Relaxed structures from a DFT study of Ni(CH3N(CH3)CHCH(CH3)O) adsorbed on Ni/Si-terminated NiSi(111)

They can include metastable forms and reference structures, such as a clean host or a free molecule. Learned potentials proposed many of the starting structures, and made any amorphous part.

A slab (C5H11NNi43OSi48), relaxed in rev-vdW-DF2 with the first 51 atoms held:
109
Lattice="12.2077 0 0 -3.6401 9.4845 0 0 0 25" pbc="T T F"
Si 10.925 0.632 6
Si 5.643 3.794 6
Si 0.36 6.955 6
Ni 10.224 2.833 6.214
Ni 4.942 5.995 6.214
Ni -0.341 9.156 6.214
Si 5.426 0.475 6.349
Si 0.144 3.637 6.349
Si 7.069 6.798 6.349
Si 1.746 1.488 6.425
Si 8.671 4.65 6.425
Si 3.389 7.811 6.425
Ni 3.874 2.291 6.56
Ni -1.409 5.453 6.56
Ni 5.516 8.614 6.56
Si 8.455 1.331 6.774
Si 3.172 4.492 6.774
Si -2.11 7.654 6.774
Ni 6.365 2.25 7.511
Ni 1.083 5.412 7.511
Ni 8.008 8.573 7.511
Ni -0.119 1.743 7.78
Ni 6.806 4.905 7.78
Ni 1.523 8.066 7.78
Si 9.998 2.662 8.517
Si 4.716 5.824 8.517
Si -0.567 8.985 8.517
Ni 2.372 1.702 8.731
Ni 9.297 4.863 8.731
Ni 4.015 8.025 8.731
Si 6.102 0.357 8.942
Si 4.499 2.505 8.866
Si 0.82 3.518 8.942
Si -0.783 5.667 8.866
Si 7.745 6.68 8.942
Si 6.142 8.828 8.866
Ni 8.229 1.16 9.077
Ni 2.947 4.321 9.077
Ni -2.336 7.483 9.077
Si 0.603 0.2 9.291
Si 7.528 3.361 9.291
Si 2.246 6.522 9.291
Ni 10.721 1.119 10.028
Ni 5.438 4.28 10.028
Ni 0.156 7.441 10.028
Ni 4.236 0.612 10.296
Ni -1.046 3.773 10.296
Ni 5.879 6.934 10.296
Si 2.147 1.531 11.033
Si 9.072 4.692 11.033
Si 3.789 7.854 11.033
Ni 6.724 0.559 11.248
Ni 1.442 3.724 11.249
Ni 8.35 6.887 11.223
Si 8.865 1.357 11.431
Si 5.16 2.371 11.45
Si 3.58 4.53 11.41
Si -1.712 7.665 11.407
Si 6.811 8.713 11.446
Si -0.109 5.529 11.485
Ni 0.379 0.02 11.576
Ni 7.308 3.154 11.567
Ni 2.027 6.332 11.587
Si -0.329 2.234 11.795
Si 6.595 5.368 11.82
Si 1.317 8.545 11.794
Ni -0.794 9.454 12.528
Ni 9.76 3.156 12.586
Ni 4.488 6.312 12.611
Ni -1.993 5.782 12.811
Ni 4.939 8.924 12.831
Ni 3.289 2.61 12.855
Si 6.553 0.219 13.641
Si 1.23 3.437 13.643
Si 8.179 6.675 13.557
Ni 5.724 2.458 13.662
Ni 0.433 5.658 13.716
Ni 7.379 8.854 13.669
Si 0.949 0.041 13.936
Si 7.855 3.016 13.939
Si 4.258 4.383 13.946
Si 9.53 1.182 14.041
Ni -0.494 1.863 13.979
Si 2.563 6.362 13.953
Si -1.069 7.556 14.032
Ni 1.131 8.165 13.988
Ni 6.439 5.05 14.102
Si 4.183 0.883 14.236
Si 5.793 7.309 14.299
Si -1.141 4.103 14.379
Ni 8.934 4.825 14.733
O 5.517 7.368 15.95
C 6.569 5.114 16.134
H 8.117 7.295 16.324
H 6.235 4.117 16.454
N 8.037 5.172 16.502
H 4.586 5.606 16.483
C 5.548 6.125 16.685
C 8.541 6.497 16.945
H 9.636 6.512 16.852
H 8.105 3.157 17.153
C 8.39 4.152 17.518
H 9.477 4.168 17.677
H 8.277 6.68 17.999
C 5.556 6.472 18.172
H 4.61 6.968 18.429
H 6.37 7.159 18.432
H 7.872 4.359 18.472
H 5.642 5.56 18.782

A slab (C5H11NNi43OSi48), relaxed in rev-vdW-DF2 with the first 51 atoms held:
109
Lattice="12.2077 0 0 -3.6401 9.4845 0 0 0 25" pbc="T T F"
Si 10.925 0.632 6
Si 5.643 3.794 6
Si 0.36 6.955 6
Ni 10.224 2.833 6.214
Ni 4.942 5.995 6.214
Ni -0.341 9.156 6.214
Si 5.426 0.475 6.349
Si 0.144 3.637 6.349
Si 7.069 6.798 6.349
Si 1.746 1.488 6.425
Si 8.671 4.65 6.425
Si 3.389 7.811 6.425
Ni 3.874 2.291 6.56
Ni -1.409 5.453 6.56
Ni 5.516 8.614 6.56
Si 8.455 1.331 6.774
Si 3.172 4.492 6.774
Si -2.11 7.654 6.774
Ni 6.365 2.25 7.511
Ni 1.083 5.412 7.511
Ni 8.008 8.573 7.511
Ni -0.119 1.743 7.78
Ni 6.806 4.905 7.78
Ni 1.523 8.066 7.78
Si 9.998 2.662 8.517
Si 4.716 5.824 8.517
Si -0.567 8.985 8.517
Ni 2.372 1.702 8.731
Ni 9.297 4.863 8.731
Ni 4.015 8.025 8.731
Si 6.102 0.357 8.942
Si 4.499 2.505 8.866
Si 0.82 3.518 8.942
Si -0.783 5.667 8.866
Si 7.745 6.68 8.942
Si 6.142 8.828 8.866
Ni 8.229 1.16 9.077
Ni 2.947 4.321 9.077
Ni -2.336 7.483 9.077
Si 0.603 0.2 9.291
Si 7.528 3.361 9.291
Si 2.246 6.522 9.291
Ni 10.721 1.119 10.028
Ni 5.438 4.28 10.028
Ni 0.156 7.441 10.028
Ni 4.236 0.612 10.296
Ni -1.046 3.773 10.296
Ni 5.879 6.934 10.296
Si 2.147 1.531 11.033
Si 9.072 4.692 11.033
Si 3.789 7.854 11.033
Ni 1.434 3.712 11.238
Ni 8.388 6.889 11.211
Ni 6.692 0.563 11.288
Si 8.848 1.321 11.415
Si 5.169 2.391 11.418
Si 3.566 4.53 11.404
Si -1.683 7.678 11.434
Si -0.097 5.524 11.514
Si 6.816 8.682 11.504
Ni 0.388 0.003 11.575
Ni 7.315 3.173 11.57
Ni 2.028 6.339 11.587
Si -0.34 2.21 11.778
Si 6.633 5.401 11.777
Si 1.298 8.538 11.788
Ni 9.76 3.122 12.519
Ni 4.495 6.303 12.555
Ni -0.82 9.473 12.649
Ni 3.292 2.618 12.783
Ni -1.976 5.758 12.869
Ni 4.911 8.92 12.865
Ni 5.765 2.491 13.611
Si 1.199 3.33 13.6
Si 8.208 6.635 13.61
Si 6.51 0.252 13.684
Ni 7.343 8.844 13.736
Ni 0.463 5.627 13.777
Si 0.893 0.08 13.946
Si 7.878 3.188 13.938
Si 2.595 6.437 13.944
Si 9.454 1.226 14.026
Ni -0.567 1.849 13.969
Si 4.338 4.349 13.954
Ni 6.488 5.021 13.964
Si -1.062 7.526 14.029
Ni 1.112 8.205 13.975
Si 4.135 1.03 14.284
Si -1.148 4.049 14.256
Si 5.837 7.208 14.273
Ni 2.463 4.43 15.104
O 3.623 1.31 15.863
H 5.15 2.641 16.314
H 1.502 1.768 16.539
C 4.145 2.36 16.689
C 3.365 3.679 16.658
H 0.108 2.821 16.906
N 1.972 3.786 16.946
C 1.149 2.589 17.169
H 3.95 4.463 17.158
H 2.15 5.804 17.55
H 0.496 5.137 17.592
C 1.553 4.916 17.793
H 4.991 0.954 18.087
C 4.299 1.809 18.106
H 1.2 2.297 18.233
H 3.337 1.461 18.506
H 4.709 2.576 18.779
H 1.682 4.658 18.86

A slab (C5H11NNi43OSi48), relaxed in rev-vdW-DF2 with the first 51 atoms held:
109
Lattice="12.2077 0 0 -3.6401 9.4845 0 0 0 25" pbc="T T F"
Si 10.925 0.632 6
Si 5.643 3.794 6
Si 0.36 6.955 6
Ni 10.224 2.833 6.214
Ni 4.942 5.995 6.214
Ni -0.341 9.156 6.214
Si 5.426 0.475 6.349
Si 0.144 3.637 6.349
Si 7.069 6.798 6.349
Si 1.746 1.488 6.425
Si 8.671 4.65 6.425
Si 3.389 7.811 6.425
Ni 3.874 2.291 6.56
Ni -1.409 5.453 6.56
Ni 5.516 8.614 6.56
Si 8.455 1.331 6.774
Si 3.172 4.492 6.774
Si -2.11 7.654 6.774
Ni 6.365 2.25 7.511
Ni 1.083 5.412 7.511
Ni 8.008 8.573 7.511
Ni -0.119 1.743 7.78
Ni 6.806 4.905 7.78
Ni 1.523 8.066 7.78
Si 9.998 2.662 8.517
Si 4.716 5.824 8.517
Si -0.567 8.985 8.517
Ni 2.372 1.702 8.731
Ni 9.297 4.863 8.731
Ni 4.015 8.025 8.731
Si 6.102 0.357 8.942
Si 4.499 2.505 8.866
Si 0.82 3.518 8.942
Si -0.783 5.667 8.866
Si 7.745 6.68 8.942
Si 6.142 8.828 8.866
Ni 8.229 1.16 9.077
Ni 2.947 4.321 9.077
Ni -2.336 7.483 9.077
Si 0.603 0.2 9.291
Si 7.528 3.361 9.291
Si 2.246 6.522 9.291
Ni 10.721 1.119 10.028
Ni 5.438 4.28 10.028
Ni 0.156 7.441 10.028
Ni 4.236 0.612 10.296
Ni -1.046 3.773 10.296
Ni 5.879 6.934 10.296
Si 2.147 1.531 11.033
Si 9.072 4.692 11.033
Si 3.789 7.854 11.033
Ni 6.741 0.569 11.207
Ni 8.372 6.888 11.21
Ni 1.408 3.73 11.295
Si 8.879 1.392 11.43
Si 3.567 4.482 11.411
Si -0.118 5.554 11.403
Si -1.712 7.693 11.409
Si 5.172 2.364 11.495
Si 6.82 8.697 11.49
Ni 0.383 0.008 11.554
Ni 7.306 3.18 11.59
Ni 2.05 6.34 11.56
Si -0.368 2.215 11.816
Si 6.62 5.397 11.783
Si 1.329 8.558 11.764
Ni 4.51 6.282 12.512
Ni 9.728 3.18 12.675
Ni -0.858 9.398 12.728
Ni -1.95 5.811 12.8
Ni 4.932 8.918 12.833
Ni 3.269 2.582 12.851
Ni 0.563 5.637 13.544
Si 6.559 0.325 13.586
Si 8.201 6.7 13.593
Ni 5.651 2.52 13.747
Si 1.232 3.38 13.672
Ni 7.366 8.89 13.741
Si 0.867 0.293 13.882
Si 2.647 6.351 13.939
Ni 1.242 8.164 13.93
Si 9.448 1.212 14.001
Ni -0.61 1.978 14.029
Si 7.758 3.09 14.011
Si 4.201 4.394 14.018
Ni 6.382 5.038 13.959
Si -0.914 7.389 14.108
Si 5.827 7.235 14.25
Si 4.213 0.866 14.306
Si -1.047 4.277 14.426
Ni 8.9 4.839 14.641
O -1.29 7.285 15.753
H 0.392 6.135 16.161
C -1.251 4.854 16.328
C -0.647 6.26 16.535
H 9.741 2.561 16.594
N 9.476 4.662 16.572
H 8.955 6.687 16.939
H -0.683 4.181 16.999
H 8.167 3.136 17.22
C 9.245 3.342 17.188
H 7.69 5.48 17.299
C 8.766 5.694 17.362
C -0.524 6.766 17.971
H 0.147 7.638 17.975
H 9.655 3.326 18.216
H 9.076 5.666 18.422
H -1.484 7.08 18.395
H -0.085 5.989 18.613

A slab (C5H11NNi43OSi48), relaxed in rev-vdW-DF2 with the first 51 atoms held:
109
Lattice="12.2077 0 0 -3.6401 9.4845 0 0 0 25" pbc="T T F"
Si 10.925 0.632 6
Si 5.643 3.794 6
Si 0.36 6.955 6
Ni 10.224 2.833 6.214
Ni 4.942 5.995 6.214
Ni -0.341 9.156 6.214
Si 5.426 0.475 6.349
Si 0.144 3.637 6.349
Si 7.069 6.798 6.349
Si 1.746 1.488 6.425
Si 8.671 4.65 6.425
Si 3.389 7.811 6.425
Ni 3.874 2.291 6.56
Ni -1.409 5.453 6.56
Ni 5.516 8.614 6.56
Si 8.455 1.331 6.774
Si 3.172 4.492 6.774
Si -2.11 7.654 6.774
Ni 6.365 2.25 7.511
Ni 1.083 5.412 7.511
Ni 8.008 8.573 7.511
Ni -0.119 1.743 7.78
Ni 6.806 4.905 7.78
Ni 1.523 8.066 7.78
Si 9.998 2.662 8.517
Si 4.716 5.824 8.517
Si -0.567 8.985 8.517
Ni 2.372 1.702 8.731
Ni 9.297 4.863 8.731
Ni 4.015 8.025 8.731
Si 6.102 0.357 8.942
Si 4.499 2.505 8.866
Si 0.82 3.518 8.942
Si -0.783 5.667 8.866
Si 7.745 6.68 8.942
Si 6.142 8.828 8.866
Ni 8.229 1.16 9.077
Ni 2.947 4.321 9.077
Ni -2.336 7.483 9.077
Si 0.603 0.2 9.291
Si 7.528 3.361 9.291
Si 2.246 6.522 9.291
Ni 10.721 1.119 10.028
Ni 5.438 4.28 10.028
Ni 0.156 7.441 10.028
Ni 4.236 0.612 10.296
Ni -1.046 3.773 10.296
Ni 5.879 6.934 10.296
Si 2.147 1.531 11.033
Si 9.072 4.692 11.033
Si 3.789 7.854 11.033
Ni 6.729 0.559 11.229
Ni 1.441 3.734 11.235
Ni 8.347 6.88 11.242
Si 8.855 1.37 11.413
Si 3.583 4.504 11.415
Si -1.714 7.65 11.408
Si 5.172 2.361 11.499
Ni 7.307 3.159 11.546
Si -0.102 5.536 11.483
Si 6.79 8.705 11.455
Ni 0.39 0.01 11.574
Ni 2.023 6.334 11.591
Si -0.303 2.231 11.722
Si 6.58 5.38 11.807
Si 1.339 8.552 11.791
Ni -0.772 9.441 12.511
Ni 4.467 6.303 12.557
Ni 9.73 3.085 12.717
Ni -1.967 5.762 12.806
Ni 3.286 2.599 12.853
Ni 4.94 8.986 12.896
Si 1.271 3.459 13.635
Si 8.17 6.638 13.615
Si 6.565 0.318 13.65
Ni 0.418 5.637 13.747
Ni 7.407 8.811 13.651
Ni -0.342 1.755 13.841
Ni 5.677 2.523 13.756
Si 7.736 3.298 13.864
Si 4.165 4.391 14.044
Ni 6.317 5.104 14.017
Si 2.556 6.33 13.959
Si -1.021 7.529 14.001
Ni 1.17 8.163 13.979
Si -2.655 9.377 13.96
Si 9.633 1.143 14.114
Si 5.806 7.301 14.246
Si 4.178 0.868 14.254
Si -1.083 3.984 14.393
Ni 8.948 4.887 14.722
O 9.393 1.458 15.763
H 11.443 1.597 16.097
C 10.693 3.539 16.295
C 10.491 2.02 16.504
N 9.537 4.463 16.602
H -1.349 6.125 16.584
H -0.654 3.808 16.938
H 8.069 2.995 17.035
C -2.159 5.714 17.202
H 9.237 6.451 17.261
C 8.443 3.937 17.449
H 7.629 4.674 17.439
H 10.548 0.426 17.938
C 10.396 1.515 17.942
H -1.767 5.515 18.219
H 9.418 1.712 18.394
H 8.782 3.791 18.491
H 11.179 1.972 18.565

A slab (C5H11NNi43OSi48), relaxed in rev-vdW-DF2 with the first 51 atoms held:
109
Lattice="12.2077 0 0 -3.6401 9.4845 0 0 0 25" pbc="T T F"
Si 10.925 0.632 6
Si 5.643 3.794 6
Si 0.36 6.955 6
Ni 10.224 2.833 6.214
Ni 4.942 5.995 6.214
Ni -0.341 9.156 6.214
Si 5.426 0.475 6.349
Si 0.144 3.637 6.349
Si 7.069 6.798 6.349
Si 1.746 1.488 6.425
Si 8.671 4.65 6.425
Si 3.389 7.811 6.425
Ni 3.874 2.291 6.56
Ni -1.409 5.453 6.56
Ni 5.516 8.614 6.56
Si 8.455 1.331 6.774
Si 3.172 4.492 6.774
Si -2.11 7.654 6.774
Ni 6.365 2.25 7.511
Ni 1.083 5.412 7.511
Ni 8.008 8.573 7.511
Ni -0.119 1.743 7.78
Ni 6.806 4.905 7.78
Ni 1.523 8.066 7.78
Si 9.998 2.662 8.517
Si 4.716 5.824 8.517
Si -0.567 8.985 8.517
Ni 2.372 1.702 8.731
Ni 9.297 4.863 8.731
Ni 4.015 8.025 8.731
Si 6.102 0.357 8.942
Si 4.499 2.505 8.866
Si 0.82 3.518 8.942
Si -0.783 5.667 8.866
Si 7.745 6.68 8.942
Si 6.142 8.828 8.866
Ni 8.229 1.16 9.077
Ni 2.947 4.321 9.077
Ni -2.336 7.483 9.077
Si 0.603 0.2 9.291
Si 7.528 3.361 9.291
Si 2.246 6.522 9.291
Ni 10.721 1.119 10.028
Ni 5.438 4.28 10.028
Ni 0.156 7.441 10.028
Ni 4.236 0.612 10.296
Ni -1.046 3.773 10.296
Ni 5.879 6.934 10.296
Si 2.147 1.531 11.033
Si 9.072 4.692 11.033
Si 3.789 7.854 11.033
Ni 6.715 0.551 11.238
Ni 1.44 3.724 11.241
Ni 8.36 6.892 11.239
Si 8.842 1.32 11.405
Si 3.583 4.515 11.431
Si -1.7 7.671 11.418
Si 6.809 8.71 11.438
Si 5.176 2.369 11.498
Si -0.113 5.523 11.519
Ni 0.385 0.009 11.56
Ni 7.323 3.166 11.593
Ni 2.03 6.326 11.587
Si 6.607 5.376 11.737
Si -0.291 2.225 11.793
Si 1.317 8.542 11.803
Ni 9.81 3.092 12.458
Ni -0.791 9.476 12.542
Ni 4.459 6.299 12.649
Ni -2.018 5.775 12.844
Ni 4.935 8.93 12.848
Ni 3.279 2.607 12.858
Si 6.562 0.25 13.64
Si 1.216 3.48 13.646
Si 8.179 6.71 13.606
Ni 7.378 8.894 13.646
Ni 5.777 2.493 13.718
Ni 0.38 5.668 13.765
Si 0.939 0.084 13.921
Ni 6.413 4.978 13.866
Si 9.496 1.236 14.02
Ni -0.52 1.908 13.991
Si 7.952 3.187 14.007
Si 4.227 4.347 14.01
Si 2.52 6.357 13.963
Si -1.074 7.592 14.025
Ni 1.126 8.191 14.002
Si 4.209 0.921 14.24
Si 5.864 7.259 14.23
Si -1.304 4.093 14.356
Ni 8.842 5.092 14.991
O 5.906 7.011 15.905
H 7.496 8.299 16.241
C 8.319 6.39 16.435
C 7.117 7.331 16.626
H 6.325 4.671 16.651
H 9.239 6.939 16.681
N 8.389 5.047 16.92
H 7.303 3.263 17.154
C 7.151 4.342 17.292
H -1.794 5.231 17.493
H 9.688 3.626 17.772
C 9.508 4.708 17.819
C 6.733 7.527 18.092
H 6.025 8.364 18.168
H 6.908 4.543 18.349
H 6.246 6.634 18.503
H 7.621 7.764 18.697
H 9.257 5 18.855
